Relaxed point defects in MgCdTe2 (P-4m2)

Each is one defect in a periodic cell, named by the atoms that it adds and removes. Nearby atoms may have rearranged, and its site needn't be the most stable one. Unless it was free, the lattice is the bulk crystal's, which may come from another functional.

One interstitial C atom (CCd16Mg16Te32, net moment 2 μB), relaxed in r2SCAN+rVV10 with the lattice free:
65
Lattice="-9.1971 -9.1286 -0.0008 -9.1971 9.1285 0.0008 0 27.3846 -13.0277" pbc="T T T"
Te -9.177 15.98 -11.453
Te -13.783 20.538 -11.486
Te -4.572 20.538 -11.486
Te -9.177 25.097 -11.452
Te -9.177 20.538 -11.443
Te -13.775 25.103 -11.425
Te -4.579 25.103 -11.425
Te -9.177 29.666 -11.443
Cd -11.472 15.93 -9.802
Cd -6.882 15.93 -9.802
Cd -16.063 20.538 -9.803
Cd -11.503 20.538 -9.809
Cd -6.851 20.538 -9.809
Cd -2.291 20.538 -9.803
Cd -11.472 25.147 -9.8
Cd -6.882 25.147 -9.8
Te -11.54 18.232 -8.188
Te -6.814 18.232 -8.188
Te -11.54 22.844 -8.187
Te -6.814 22.844 -8.187
Te -11.462 13.675 -8.111
Te -6.892 13.675 -8.111
Te -16.089 18.273 -8.11
Te -2.265 18.273 -8.11
Mg -9.177 18.482 -6.745
Mg -9.177 22.596 -6.744
Mg -9.177 9.061 -6.511
Mg -13.772 13.713 -6.55
Mg -4.582 13.713 -6.55
Mg -9.177 13.76 -6.511
Mg -13.779 18.235 -6.549
Mg -4.576 18.235 -6.549
C -9.177 20.538 -6.175
Te -9.177 6.671 -5.034
Te -13.751 11.41 -4.956
Te -9.177 11.41 -4.975
Te -4.603 11.41 -4.956
Te -9.177 16.15 -5.034
Te -13.775 6.845 -4.929
Te -4.579 6.845 -4.929
Te -9.177 2.285 -4.136
Cd -11.432 6.824 -3.336
Cd -6.922 6.824 -3.336
Cd -16.119 6.868 -3.337
Cd -2.235 6.868 -3.337
Cd -11.444 11.41 -3.296
Cd -6.91 11.41 -3.296
Cd -11.816 2.283 -3.003
Cd -6.538 2.283 -3.003
Te -16.103 4.581 -1.652
Te -2.251 4.581 -1.652
Te -11.449 9.111 -1.651
Te -6.906 9.111 -1.651
Te -11.526 -0.08 -1.523
Te -6.828 -0.08 -1.523
Te -11.527 4.644 -1.52
Te -6.827 4.644 -1.52
Mg -9.177 -4.574 -0.029
Mg -13.699 -4.531 -0.002
Mg -4.655 -4.531 -0.002
Mg -13.85 -0.032 -0.003
Mg -9.177 0.001 -0.003
Mg -4.504 -0.032 -0.003
Mg -9.177 4.563 -0.001
Mg -9.177 9.139 -0.028
